Relaxed structures from a DFT study of the reaction O-HfBr3* + H2O → O-HfBr2(OH)* + HBr (co-reactant's ligand exchange; following O-H* + HfBr4 → O-HfBr3* + HBr; the grafted Hf is bonded to one O and one OH of the surface) on α-cristobalite SiO2(101) with 4.9 single silanols per nm²

They can include metastable forms and reference structures, such as a clean host or a free molecule. Learned potentials proposed many of the starting structures, and made any amorphous part.

A slab (Br3H15HfO64Si32), relaxed in r2SCAN+rVV10 with the first 40 atoms held:
115
Lattice="12.8567 0 0 -2.0524 12.6918 0 0 0 22.5" pbc="T T F"
H 7.08 2.814 6
H 3.353 5.987 6
H -0.375 9.16 6
H 8.755 12.333 6
H 1.73 0.184 6.474
H 10.859 3.357 6.474
H 7.132 6.53 6.474
H 3.405 9.703 6.474
O 5.86 1.102 7.332
O 2.133 4.275 7.332
O 11.262 7.448 7.332
O 7.535 10.621 7.332
Si 6.589 2.542 7.355
Si 2.862 5.715 7.355
Si -0.866 8.888 7.355
Si 8.264 12.061 7.355
Si 2.254 0.295 7.843
O 9.267 0.518 7.774
Si 11.383 3.467 7.843
O 5.539 3.691 7.774
Si 7.656 6.64 7.843
O 1.812 6.864 7.774
Si 3.929 9.813 7.843
O 10.941 10.037 7.774
O 0 2.816 7.898
O 9.129 5.989 7.898
O 5.402 9.162 7.898
O 1.675 12.335 7.898
Si 5.232 0.017 8.345
O 2.383 1.84 8.29
Si 1.505 3.19 8.345
O 11.512 5.013 8.29
Si 10.634 6.363 8.345
O 7.785 8.186 8.29
Si 6.907 9.536 8.345
O 4.058 11.358 8.29
O 7.806 2.577 8.414
O 4.078 5.75 8.414
O 0.351 8.923 8.414
O 9.481 12.096 8.414
Si 1.644 8.062 8.845
Si 9.105 1.718 8.858
O 10.408 2.673 8.865
Si 5.378 4.896 8.857
O 6.682 5.847 8.863
O 2.951 9.016 8.867
Si 10.784 11.238 8.854
O -0.774 12.198 8.861
O 5.224 0.659 9.829
O 1.526 3.835 9.818
O 10.649 6.999 9.825
O 6.968 10.166 9.827
O 1.397 7.458 10.32
O 8.909 1.155 10.365
O 5.186 4.369 10.375
O 10.628 10.664 10.356
O 0.063 2.158 11.218
O 5.498 8.481 11.197
Si 4.567 0.412 11.28
Si 0.844 3.577 11.25
O 9.233 5.312 11.253
Si 9.995 6.745 11.275
Si 6.309 9.883 11.264
O 1.727 11.689 11.257
O -0.181 4.777 11.582
O 8.968 7.941 11.619
O 5.27 11.085 11.581
O 3.583 1.622 11.681
Si 1.906 7.647 11.839
Si 9.388 1.341 11.905
Si 5.655 4.567 11.916
Si 11.084 10.878 11.899
O 3.383 7.016 11.995
O 10.866 0.748 12.135
O 7.126 3.957 12.143
O 2.052 9.213 12.202
O -0.305 10.264 12.185
O 9.465 2.896 12.322
Si 4.891 7.486 12.32
O -1.658 12.446 12.266
O 5.764 0.38 12.376
Si 12.415 1.128 12.373
O 2.002 3.601 12.372
Si 8.676 4.303 12.401
O 5.753 6.123 12.36
O 11.165 6.776 12.389
O 7.431 9.887 12.419
Si 1.257 10.607 12.373
Si -0.393 5.886 12.747
Si 5.032 12.217 12.698
O 8.353 0.501 12.843
Si 3.331 2.785 12.792
O 0.895 6.868 12.83
Si 8.784 9.059 12.789
O 10.011 10.11 12.821
O 4.607 3.774 12.854
O 5.002 8.369 13.691
O -0.221 1.836 13.823
O 1.669 11.216 13.818
O 8.875 5.013 13.853
H 4.956 10.439 14.085
O 4.656 11.369 14.096
H 0.647 1.723 14.234
O 2.958 2.167 14.241
H 9.773 5.017 14.21
O -0.738 5.153 14.155
O 8.654 8.368 14.239
H -0.397 4.262 14.293
H 8.516 7.416 14.279
H 4.624 8.06 14.521
H 3.671 1.964 14.864
Hf 2.709 11.602 15.38
Br 5.796 1.21 15.694
Br 3.581 9.524 16.484
Br 0.804 12.016 16.917

A slab (Br3H15HfO64Si32), relaxed in r2SCAN+rVV10 with the first 40 atoms held:
115
Lattice="12.8567 0 0 -2.0524 12.6918 0 0 0 22.5" pbc="T T F"
H 7.08 2.814 6
H 3.353 5.987 6
H -0.375 9.16 6
H 8.755 12.333 6
H 1.73 0.184 6.474
H 10.859 3.357 6.474
H 7.132 6.53 6.474
H 3.405 9.703 6.474
O 5.86 1.102 7.332
O 2.133 4.275 7.332
O 11.262 7.448 7.332
O 7.535 10.621 7.332
Si 6.589 2.542 7.355
Si 2.862 5.715 7.355
Si -0.866 8.888 7.355
Si 8.264 12.061 7.355
Si 2.254 0.295 7.843
O 9.267 0.518 7.774
Si 11.383 3.467 7.843
O 5.539 3.691 7.774
Si 7.656 6.64 7.843
O 1.812 6.864 7.774
Si 3.929 9.813 7.843
O 10.941 10.037 7.774
O 0 2.816 7.898
O 9.129 5.989 7.898
O 5.402 9.162 7.898
O 1.675 12.335 7.898
Si 5.232 0.017 8.345
O 2.383 1.84 8.29
Si 1.505 3.19 8.345
O 11.512 5.013 8.29
Si 10.634 6.363 8.345
O 7.785 8.186 8.29
Si 6.907 9.536 8.345
O 4.058 11.358 8.29
O 7.806 2.577 8.414
O 4.078 5.75 8.414
O 0.351 8.923 8.414
O 9.481 12.096 8.414
Si 1.65 8.064 8.849
Si 9.104 1.718 8.857
O 10.407 2.673 8.865
Si 5.379 4.895 8.854
O 6.681 5.849 8.863
O 2.951 9.022 8.864
Si 10.782 11.237 8.856
O -0.776 12.196 8.862
O 5.217 0.666 9.825
O 1.511 3.828 9.823
O 10.649 7 9.826
O 6.949 10.196 9.813
O 1.453 7.465 10.334
O 8.904 1.145 10.359
O 5.197 4.343 10.361
O 10.616 10.657 10.356
O 5.471 8.513 11.17
Si 6.264 9.923 11.239
Si 4.543 0.451 11.274
O 0.043 2.182 11.26
Si 0.832 3.598 11.263
O 9.222 5.328 11.263
Si 9.987 6.757 11.273
O 1.682 11.74 11.262
O -0.179 4.815 11.586
O 8.959 7.959 11.603
O 5.226 11.118 11.57
O 3.573 1.678 11.655
Si 9.381 1.338 11.898
Si 5.672 4.571 11.895
Si 1.934 7.697 11.862
Si 11.069 10.871 11.9
O 10.853 0.734 12.137
O 3.413 7.098 12.101
O 7.134 3.946 12.151
O 2.054 9.271 12.189
O -0.32 10.265 12.192
O 9.48 2.897 12.295
O 5.803 6.138 12.273
Si 4.952 7.504 12.336
O -1.676 12.441 12.259
O 5.736 0.423 12.374
Si 12.398 1.123 12.389
O 1.993 3.636 12.383
Si 8.685 4.298 12.403
O 11.15 6.803 12.396
O 7.404 9.944 12.382
Si 1.235 10.648 12.38
Si -0.388 5.933 12.744
Si 8.732 9.087 12.748
Si 4.997 12.249 12.695
O 8.331 0.518 12.837
Si 3.333 2.826 12.785
O 4.605 3.821 12.846
O 0.892 6.921 12.824
O 9.997 10.09 12.827
O 5.159 8.276 13.761
O 1.634 11.263 13.821
O -0.244 1.791 13.856
O 8.915 4.98 13.862
H 4.896 10.494 14.138
O 4.606 11.424 14.095
O 2.989 2.189 14.231
H 9.811 4.919 14.218
O -0.734 5.215 14.162
H 6.019 8.165 14.189
O 8.375 8.381 14.168
H 0.61 1.646 14.283
H -0.291 4.387 14.374
H 8.779 7.53 14.366
H 3.71 2.049 14.864
Hf 2.642 11.712 15.396
Br 5.806 1.287 15.711
Br 3.528 9.706 16.553
Br 0.69 12.202 16.854

A slab (Br3H15HfO64Si32), relaxed in r2SCAN+rVV10 with the first 40 atoms held:
115
Lattice="12.8567 0 0 -2.0524 12.6918 0 0 0 22.5" pbc="T T F"
H 7.08 2.814 6
H 3.353 5.987 6
H -0.375 9.16 6
H 8.755 12.333 6
H 1.73 0.184 6.474
H 10.859 3.357 6.474
H 7.132 6.53 6.474
H 3.405 9.703 6.474
O 5.86 1.102 7.332
O 2.133 4.275 7.332
O 11.262 7.448 7.332
O 7.535 10.621 7.332
Si 6.589 2.542 7.355
Si 2.862 5.715 7.355
Si -0.866 8.888 7.355
Si 8.264 12.061 7.355
Si 2.254 0.295 7.843
O 9.267 0.518 7.774
Si 11.383 3.467 7.843
O 5.539 3.691 7.774
Si 7.656 6.64 7.843
O 1.812 6.864 7.774
Si 3.929 9.813 7.843
O 10.941 10.037 7.774
O 0 2.816 7.898
O 9.129 5.989 7.898
O 5.402 9.162 7.898
O 1.675 12.335 7.898
Si 5.232 0.017 8.345
O 2.383 1.84 8.29
Si 1.505 3.19 8.345
O 11.512 5.013 8.29
Si 10.634 6.363 8.345
O 7.785 8.186 8.29
Si 6.907 9.536 8.345
O 4.058 11.358 8.29
O 7.806 2.577 8.414
O 4.078 5.75 8.414
O 0.351 8.923 8.414
O 9.481 12.096 8.414
Si 9.106 1.719 8.857
O 10.407 2.676 8.863
Si 5.379 4.896 8.857
O 6.682 5.849 8.862
Si 1.653 8.065 8.852
O 2.952 9.024 8.862
Si 10.774 11.237 8.85
O -0.775 12.187 8.864
O 5.237 0.634 9.84
O 1.509 3.825 9.829
O 10.659 7.011 9.818
O 6.958 10.167 9.817
O 1.494 7.476 10.349
O 10.526 10.658 10.336
O 8.92 1.16 10.361
O 5.192 4.382 10.379
O 9.165 5.369 11.225
Si 9.953 6.784 11.244
Si 6.235 10.001 11.236
Si 4.563 0.458 11.295
O 0.056 2.185 11.276
Si 0.834 3.605 11.277
O 5.389 8.614 11.267
O 1.615 11.801 11.306
O 5.259 11.262 11.445
O 8.933 8.003 11.535
O 3.633 1.739 11.605
O -0.179 4.825 11.6
Si 9.368 1.383 11.905
Si 5.643 4.624 11.919
Si 1.899 7.755 11.894
Si 11.001 10.857 11.87
O -0.394 10.208 12.061
O 10.839 0.784 12.174
O 7.104 4.011 12.193
O 3.372 7.182 12.245
O 2.006 9.338 12.183
O -1.714 12.421 12.242
O 9.462 2.954 12.269
O 5.757 6.201 12.296
O 5.714 0.399 12.433
Si 12.397 1.125 12.401
O 1.991 3.644 12.407
Si 8.665 4.348 12.391
O 11.096 6.804 12.387
Si 4.916 7.567 12.405
O 7.375 9.987 12.38
Si 1.121 10.678 12.36
Si -0.427 5.958 12.736
Si 8.683 9.093 12.71
Si 5.02 12.254 12.707
O 8.305 0.602 12.843
Si 3.341 2.829 12.768
O 0.827 6.975 12.814
O 9.957 10.08 12.836
O 4.574 3.873 12.869
O 8.93 5.053 13.836
O 1.319 11.343 13.828
O -0.207 1.765 13.874
O 5.243 8.293 13.88
O 4.86 11.306 14.003
H 6.19 8.219 14.126
O 8.279 8.308 14.078
H 0.698 1.719 14.21
O 3.001 2.103 14.181
H 9.832 4.99 14.18
O -0.774 5.262 14.165
H 8.668 7.441 14.248
H -0.273 4.487 14.434
H 3.551 1.371 14.478
H 1.255 10.763 14.597
Hf 4.428 10.049 15.39
Br 2.422 8.516 15.451
Br 6.399 9.376 16.722
Br 3.439 11.743 16.924

A slab (Br3H15HfO64Si32), relaxed in r2SCAN+rVV10 with the first 40 atoms held:
115
Lattice="12.8567 0 0 -2.0524 12.6918 0 0 0 22.5" pbc="T T F"
H 7.08 2.814 6
H 3.353 5.987 6
H -0.375 9.16 6
H 8.755 12.333 6
H 1.73 0.184 6.474
H 10.859 3.357 6.474
H 7.132 6.53 6.474
H 3.405 9.703 6.474
O 5.86 1.102 7.332
O 2.133 4.275 7.332
O 11.262 7.448 7.332
O 7.535 10.621 7.332
Si 6.589 2.542 7.355
Si 2.862 5.715 7.355
Si -0.866 8.888 7.355
Si 8.264 12.061 7.355
Si 2.254 0.294 7.843
O 9.266 0.518 7.774
Si 11.383 3.467 7.843
O 5.539 3.691 7.774
Si 7.656 6.64 7.843
O 1.812 6.864 7.774
Si 3.929 9.813 7.843
O 10.942 10.037 7.774
O 0 2.816 7.898
O 9.129 5.989 7.898
O 5.402 9.162 7.898
O 1.675 12.335 7.898
Si 5.232 0.017 8.345
O 2.383 1.84 8.29
Si 1.505 3.19 8.345
O 11.512 5.013 8.29
Si 10.634 6.363 8.345
O 7.785 8.186 8.29
Si 6.907 9.536 8.345
O 4.058 11.358 8.29
O 7.806 2.577 8.414
O 4.078 5.75 8.414
O 0.351 8.923 8.414
O 9.48 12.096 8.414
Si 1.65 8.063 8.849
Si 9.104 1.717 8.855
O 10.407 2.673 8.866
Si 5.379 4.894 8.854
O 6.681 5.849 8.863
O 2.951 9.022 8.863
Si 10.782 11.237 8.854
O -0.776 12.197 8.862
O 5.223 0.67 9.824
O 1.508 3.828 9.824
O 10.642 6.997 9.829
O 6.949 10.198 9.812
O 1.458 7.465 10.335
O 8.904 1.137 10.353
O 5.197 4.339 10.36
O 10.621 10.653 10.353
O 5.484 8.512 11.174
Si 6.269 9.925 11.239
Si 4.548 0.456 11.271
O 0.038 2.197 11.274
Si 0.835 3.607 11.27
O 9.224 5.337 11.285
Si 9.989 6.765 11.283
O 1.688 11.746 11.256
O -0.167 4.831 11.597
O 8.968 7.972 11.617
O 5.225 11.116 11.572
O 3.578 1.683 11.652
Si 9.389 1.33 11.889
Si 5.681 4.563 11.892
Si 1.949 7.702 11.859
Si 11.083 10.877 11.892
O 10.86 0.72 12.123
O 7.14 3.931 12.137
O 3.425 7.099 12.099
O 2.073 9.278 12.178
O -0.308 10.265 12.186
O -1.658 12.448 12.238
O 9.493 2.89 12.276
O 5.816 6.131 12.266
Si 4.966 7.498 12.336
O 5.74 0.427 12.374
Si 12.401 1.12 12.389
O 2.001 3.641 12.385
Si 8.689 4.285 12.406
O 11.158 6.816 12.401
O 7.41 9.955 12.381
Si 1.248 10.65 12.372
Si 5.001 12.252 12.693
O 8.338 0.517 12.833
Si 3.339 2.828 12.785
O 4.614 3.819 12.848
Si -0.376 5.953 12.751
O 0.905 6.939 12.829
Si 8.741 9.11 12.752
O 10.012 10.106 12.827
O 5.175 8.259 13.765
O 1.642 11.261 13.817
O -0.256 1.76 13.868
O 8.904 4.931 13.881
O 4.61 11.434 14.098
O 2.998 2.186 14.23
H 9.796 4.872 14.245
O -0.72 5.257 14.179
H 6.033 8.141 14.195
O 8.376 8.436 14.185
H 4.916 10.511 14.155
H 0.596 1.618 14.297
H -0.195 4.502 14.462
H 8.897 7.691 14.495
H 3.721 2.048 14.861
Hf 2.647 11.707 15.394
Br 5.798 1.285 15.728
Br 3.543 9.701 16.545
Br 0.688 12.174 16.852

A slab (Br3H15HfO64Si32), relaxed in r2SCAN+rVV10 with the first 40 atoms held:
115
Lattice="12.8567 0 0 -2.0524 12.6918 0 0 0 27.5" pbc="T T F"
H 7.08 2.814 6
H 3.353 5.987 6
H -0.375 9.16 6
H 8.755 12.333 6
H 1.73 0.184 6.474
H 10.859 3.357 6.474
H 7.132 6.53 6.474
H 3.405 9.703 6.474
O 5.86 1.102 7.332
O 2.133 4.275 7.332
O 11.262 7.448 7.332
O 7.535 10.621 7.332
Si 6.589 2.542 7.355
Si 2.862 5.715 7.355
Si -0.866 8.888 7.355
Si 8.264 12.061 7.355
Si 2.254 0.295 7.843
O 9.267 0.518 7.773
Si 11.383 3.467 7.843
O 5.539 3.691 7.773
Si 7.656 6.64 7.843
O 1.812 6.864 7.773
Si 3.929 9.813 7.843
O 10.941 10.037 7.773
O 0 2.816 7.898
O 9.129 5.989 7.898
O 5.402 9.162 7.898
O 1.675 12.335 7.898
Si 5.232 0.017 8.345
O 2.383 1.84 8.29
Si 1.505 3.19 8.345
O 11.512 5.013 8.29
Si 10.634 6.363 8.345
O 7.785 8.186 8.29
Si 6.907 9.536 8.345
O 4.058 11.358 8.29
O 7.806 2.577 8.414
O 4.078 5.75 8.414
O 0.351 8.923 8.414
O 9.481 12.096 8.414
Si 1.644 8.062 8.845
Si 9.105 1.719 8.858
O 10.408 2.672 8.865
Si 5.378 4.895 8.857
O 6.682 5.847 8.863
O 2.951 9.016 8.866
Si 10.784 11.238 8.854
O -0.775 12.198 8.861
O 5.225 0.659 9.829
O 1.526 3.834 9.818
O 10.648 6.999 9.825
O 6.968 10.166 9.826
O 1.398 7.458 10.32
O 8.908 1.154 10.364
O 5.186 4.367 10.374
O 10.629 10.663 10.355
O 0.065 2.158 11.221
O 5.503 8.479 11.198
Si 4.569 0.412 11.28
Si 0.846 3.576 11.253
O 9.239 5.31 11.256
Si 9.998 6.744 11.276
Si 6.311 9.882 11.265
O 1.73 11.688 11.255
O -0.177 4.777 11.586
O 8.969 7.938 11.623
O 5.27 11.082 11.583
O 3.584 1.62 11.681
Si 1.91 7.647 11.838
Si 9.39 1.338 11.904
Si 5.658 4.564 11.913
Si 11.087 10.876 11.897
O 3.387 7.014 11.992
O 10.868 0.743 12.129
O 7.129 3.952 12.135
O 2.057 9.213 12.201
O -0.301 10.262 12.182
O 9.469 2.893 12.322
Si 4.895 7.482 12.32
O -1.654 12.445 12.264
O 5.766 0.379 12.376
Si 12.416 1.125 12.372
O 2.006 3.599 12.373
Si 8.678 4.299 12.401
O 5.757 6.119 12.358
O 11.169 6.778 12.389
O 7.434 9.887 12.419
Si 1.26 10.605 12.372
Si -0.389 5.889 12.749
Si 5.034 12.216 12.698
O 8.356 0.498 12.842
Si 3.334 2.783 12.793
O 0.9 6.87 12.831
Si 8.787 9.059 12.79
O 10.016 10.109 12.821
O 4.611 3.77 12.854
O 5.007 8.361 13.692
O -0.224 1.828 13.825
O 1.67 11.216 13.817
O 8.868 5.006 13.854
H 4.962 10.443 14.093
O 4.657 11.372 14.098
H 0.639 1.706 14.243
O 2.966 2.164 14.243
H 9.764 5.013 14.217
O -0.734 5.16 14.16
O 8.66 8.373 14.242
H -0.382 4.275 14.308
H 8.499 7.426 14.287
H 4.626 8.052 14.521
H 3.681 1.968 14.865
Hf 2.707 11.602 15.38
Br 5.795 1.209 15.701
Br 3.582 9.524 16.482
Br 0.799 12.012 16.914

A slab (Br3H17HfO65Si32), relaxed in r2SCAN+rVV10 with the first 40 atoms held:
118
Lattice="12.8567 0 0 -2.0524 12.6918 0 0 0 27.5" pbc="T T F"
H 7.08 2.814 6
H 3.353 5.987 6
H -0.375 9.16 6
H 8.755 12.333 6
H 1.73 0.184 6.474
H 10.859 3.357 6.474
H 7.132 6.53 6.474
H 3.405 9.703 6.474
O 5.86 1.102 7.332
O 2.133 4.275 7.332
O 11.262 7.448 7.332
O 7.535 10.621 7.332
Si 6.589 2.542 7.355
Si 2.862 5.715 7.355
Si -0.866 8.888 7.355
Si 8.264 12.061 7.355
Si 2.254 0.295 7.843
O 9.267 0.518 7.773
Si 11.383 3.467 7.843
O 5.539 3.691 7.773
Si 7.656 6.64 7.843
O 1.812 6.864 7.773
Si 3.929 9.813 7.843
O 10.941 10.037 7.773
O 0 2.816 7.898
O 9.129 5.989 7.898
O 5.402 9.162 7.898
O 1.675 12.335 7.898
Si 5.232 0.017 8.345
O 2.383 1.84 8.29
Si 1.505 3.19 8.345
O 11.512 5.013 8.29
Si 10.634 6.363 8.345
O 7.785 8.186 8.29
Si 6.907 9.536 8.345
O 4.058 11.358 8.29
O 7.806 2.577 8.414
O 4.078 5.75 8.414
O 0.351 8.923 8.414
O 9.481 12.096 8.414
Si 5.38 4.897 8.843
Si 10.773 11.237 8.848
Si 9.104 1.72 8.852
O 10.411 2.671 8.863
O 6.682 5.849 8.863
Si 1.649 8.063 8.852
O 2.951 9.021 8.864
O -0.774 12.187 8.868
O 5.25 0.641 9.84
O 1.538 3.781 9.847
O 10.692 7.008 9.818
O 6.937 10.168 9.826
O 5.193 4.33 10.341
O 1.459 7.467 10.34
O 10.513 10.665 10.334
O 8.901 1.169 10.356
O 9.308 5.294 11.23
Si 4.646 0.385 11.316
Si 0.923 3.54 11.315
Si 10.06 6.727 11.269
O 5.5 8.518 11.274
Si 6.312 9.917 11.289
O 1.805 11.663 11.284
O 0.149 2.116 11.353
O 9.008 7.895 11.619
O 5.317 11.132 11.647
O 3.636 1.587 11.709
O -0.095 4.741 11.652
Si 5.76 4.54 11.84
Si 11.08 10.779 11.842
Si 9.436 1.335 11.875
Si 1.986 7.641 11.863
O -0.297 10.137 11.877
O 10.9 0.668 12.017
O 7.222 3.885 12.006
O 3.463 7.018 12.037
O 2.101 9.21 12.245
O 9.594 2.886 12.314
O 5.887 6.097 12.251
Si 1.206 10.55 12.292
O -1.643 12.326 12.31
O 5.817 0.393 12.43
Si 12.43 1.012 12.39
O 2.102 3.562 12.425
Si 8.754 4.264 12.354
O 11.226 6.747 12.385
Si 4.989 7.437 12.372
O 7.499 9.907 12.384
Si 3.465 2.785 12.785
O 4.736 3.77 12.822
Si -0.319 5.884 12.785
O 0.969 6.856 12.84
Si 8.793 9.019 12.769
O 10.1 9.969 12.836
Si 5.1 12.241 12.802
O 8.403 0.576 12.852
O 8.974 4.903 13.834
O 1.22 11.172 13.783
O -0.228 1.524 13.929
O 5.229 8.003 13.874
H 8.665 5.802 14.006
H 12.415 2.437 14.151
O -0.561 5.155 14.216
O 8.535 8.26 14.183
H 4.709 8.749 14.2
O 4.926 11.436 14.192
O 3.291 2.213 14.309
H 7.64 8.345 14.532
H 11.398 5.215 14.56
H 4.099 2.063 14.821
H 2.308 1.144 15.046
H 4.515 11.86 14.955
H 0.954 0.373 15.21
O 1.879 0.372 15.504
Hf 1.072 11.241 15.669
Br 2.553 9.269 16.182
Br -1.088 10.22 16.405
Br 4.843 0.271 16.526

A slab (Br3H17HfO65Si32), relaxed in r2SCAN+rVV10 with the first 40 atoms held:
118
Lattice="12.8567 0 0 -2.0524 12.6918 0 0 0 27.5" pbc="T T F"
H 7.08 2.814 6
H 3.353 5.987 6
H -0.375 9.16 6
H 8.755 12.333 6
H 1.73 0.184 6.474
H 10.859 3.357 6.474
H 7.132 6.53 6.474
H 3.405 9.703 6.474
O 5.86 1.102 7.332
O 2.133 4.275 7.332
O 11.262 7.448 7.332
O 7.535 10.621 7.332
Si 6.589 2.542 7.355
Si 2.862 5.715 7.355
Si -0.866 8.888 7.355
Si 8.264 12.061 7.355
Si 2.254 0.295 7.843
O 9.267 0.518 7.773
Si 11.383 3.467 7.843
O 5.539 3.691 7.773
Si 7.656 6.64 7.843
O 1.812 6.864 7.773
Si 3.929 9.813 7.843
O 10.941 10.037 7.773
O 0 2.816 7.898
O 9.129 5.989 7.898
O 5.402 9.162 7.898
O 1.675 12.335 7.898
Si 5.232 0.017 8.345
O 2.383 1.84 8.29
Si 1.505 3.19 8.345
O 11.512 5.013 8.29
Si 10.634 6.363 8.345
O 7.785 8.186 8.29
Si 6.907 9.536 8.345
O 4.058 11.358 8.29
O 7.806 2.577 8.414
O 4.078 5.75 8.414
O 0.351 8.923 8.414
O 9.481 12.096 8.414
Si 1.653 8.067 8.846
Si 9.107 1.72 8.853
O 10.406 2.677 8.863
Si 5.377 4.888 8.851
O 6.676 5.85 8.863
O 2.953 9.023 8.865
Si 10.784 11.237 8.859
O -0.775 12.197 8.861
O 5.209 0.665 9.824
O 1.509 3.87 9.8
O 10.645 7.01 9.823
O 6.909 10.178 9.824
O 5.189 4.277 10.333
O 1.481 7.487 10.346
O 8.932 1.146 10.355
O 10.636 10.664 10.365
O 0.076 2.204 11.227
Si 0.832 3.635 11.238
Si 4.551 0.467 11.283
O 9.154 5.4 11.258
Si 9.965 6.801 11.268
O 5.445 8.579 11.31
Si 6.248 9.986 11.278
O 1.728 11.732 11.306
O 3.548 1.679 11.637
O -0.208 4.829 11.559
O 8.972 8.035 11.589
O 5.241 11.211 11.59
Si 9.423 1.395 11.882
Si 5.667 4.514 11.863
Si 1.924 7.686 11.884
Si 11.091 10.905 11.909
O 7.135 3.908 12.129
O 5.8 6.099 12.147
O 10.887 0.786 12.15
O 9.532 2.966 12.22
O 3.407 7.121 12.196
O -0.301 10.306 12.226
O -1.654 12.477 12.242
O 2.008 3.709 12.336
O 2.029 9.255 12.293
O 5.753 0.502 12.367
Si 12.438 1.168 12.381
Si 8.672 4.323 12.379
O 11.126 6.816 12.396
Si 4.975 7.454 12.378
O 7.419 10.022 12.389
Si 1.25 10.69 12.458
Si -0.421 5.926 12.735
Si 8.738 9.152 12.743
Si 5.024 12.358 12.711
O 8.367 0.619 12.842
Si 3.299 2.831 12.764
O 4.604 3.791 12.838
O 0.869 6.905 12.822
O 10.015 10.135 12.844
O -0.175 1.855 13.832
O 8.885 4.971 13.853
O 5.241 8 13.896
O 1.687 11.269 13.891
H 2.684 9.081 13.957
O -0.77 5.196 14.143
O 8.339 8.436 14.149
H 0.731 1.819 14.177
O 2.839 2.208 14.178
H 9.777 4.907 14.221
H 6.162 8.096 14.187
O 4.693 11.621 14.151
H -0.342 4.357 14.345
H 8.838 7.667 14.441
H 3.492 1.791 14.774
H 3.937 8.751 14.832
H 5.404 11.413 14.781
O 3.058 9.187 14.852
Hf 2.778 11.242 15.557
Br 5.136 1.042 16.043
Br 4.827 10.51 16.985
Br 0.951 10.747 17.147

A slab (Br3H17HfO65Si32), relaxed in r2SCAN+rVV10 with the first 40 atoms held:
118
Lattice="12.8567 0 0 -2.0524 12.6918 0 0 0 27.5" pbc="T T F"
H 7.08 2.814 6
H 3.353 5.987 6
H -0.375 9.16 6
H 8.755 12.333 6
H 1.73 0.184 6.474
H 10.859 3.357 6.474
H 7.132 6.53 6.474
H 3.405 9.703 6.474
O 5.86 1.102 7.332
O 2.133 4.275 7.332
O 11.262 7.448 7.332
O 7.535 10.621 7.332
Si 6.589 2.542 7.355
Si 2.862 5.715 7.355
Si -0.866 8.888 7.355
Si 8.264 12.061 7.355
Si 2.254 0.295 7.843
O 9.267 0.518 7.773
Si 11.383 3.467 7.843
O 5.539 3.691 7.773
Si 7.656 6.64 7.843
O 1.812 6.864 7.773
Si 3.929 9.813 7.843
O 10.941 10.037 7.773
O 0 2.816 7.898
O 9.129 5.989 7.898
O 5.402 9.162 7.898
O 1.675 12.335 7.898
Si 5.232 0.017 8.345
O 2.383 1.84 8.29
Si 1.505 3.19 8.345
O 11.512 5.013 8.29
Si 10.634 6.363 8.345
O 7.785 8.186 8.29
Si 6.907 9.536 8.345
O 4.058 11.358 8.29
O 7.806 2.577 8.414
O 4.078 5.75 8.414
O 0.351 8.923 8.414
O 9.481 12.096 8.414
Si 1.646 8.064 8.847
Si 9.104 1.717 8.86
O 10.407 2.671 8.865
Si 5.377 4.895 8.858
O 6.682 5.846 8.864
O 2.953 9.016 8.866
Si 10.784 11.238 8.854
O -0.775 12.198 8.861
O 5.217 0.663 9.827
O 1.521 3.843 9.813
O 10.642 6.992 9.829
O 6.983 10.175 9.821
O 1.404 7.477 10.329
O 8.907 1.148 10.367
O 5.181 4.362 10.373
O 10.632 10.661 10.355
O 0.054 2.17 11.215
Si 0.836 3.588 11.243
O 5.532 8.457 11.161
Si 4.567 0.41 11.281
O 9.239 5.303 11.275
Si 9.994 6.74 11.283
Si 6.319 9.87 11.25
O 1.717 11.693 11.253
O -0.185 4.791 11.577
O 8.966 7.935 11.63
O 5.262 11.055 11.567
O 3.59 1.621 11.696
Si 9.38 1.322 11.91
Si 5.647 4.56 11.914
Si 1.91 7.671 11.851
Si 11.085 10.884 11.897
O 3.391 7.045 12.005
O 10.865 0.746 12.141
O 7.117 3.946 12.142
O 2.051 9.236 12.225
O -0.308 10.273 12.2
O 9.445 2.876 12.336
O 5.753 6.116 12.349
Si 4.911 7.49 12.302
O -1.657 12.455 12.252
O 5.777 0.357 12.36
Si 12.413 1.135 12.368
O 1.999 3.616 12.357
Si 8.665 4.289 12.412
O 11.166 6.784 12.394
O 7.431 9.884 12.415
Si 1.252 10.63 12.391
Si -0.388 5.897 12.747
Si 5.029 12.181 12.691
O 8.358 0.458 12.843
Si 3.316 2.791 12.793
O 0.898 6.879 12.83
Si 8.788 9.065 12.789
O 10.009 10.121 12.82
O 4.595 3.776 12.858
O 5.059 8.375 13.669
O -0.213 1.837 13.821
O 1.664 11.274 13.822
O 8.852 4.989 13.87
H 4.948 10.353 13.993
O 4.659 11.289 14.075
H 0.678 1.765 14.193
O 2.893 2.193 14.237
H 9.757 5.032 14.209
O -0.727 5.157 14.154
O 8.674 8.388 14.249
H -0.39 4.263 14.281
H 8.434 7.457 14.295
H 4.478 8.174 14.42
H 3.593 1.874 14.827
Hf 2.755 11.471 15.4
Br 5.727 1.215 15.527
Br 2.875 8.936 15.92
O 4.368 11.333 17.037
Br 0.918 11.954 17.025
H 4.6 12.147 17.499
H 4.335 10.597 17.658
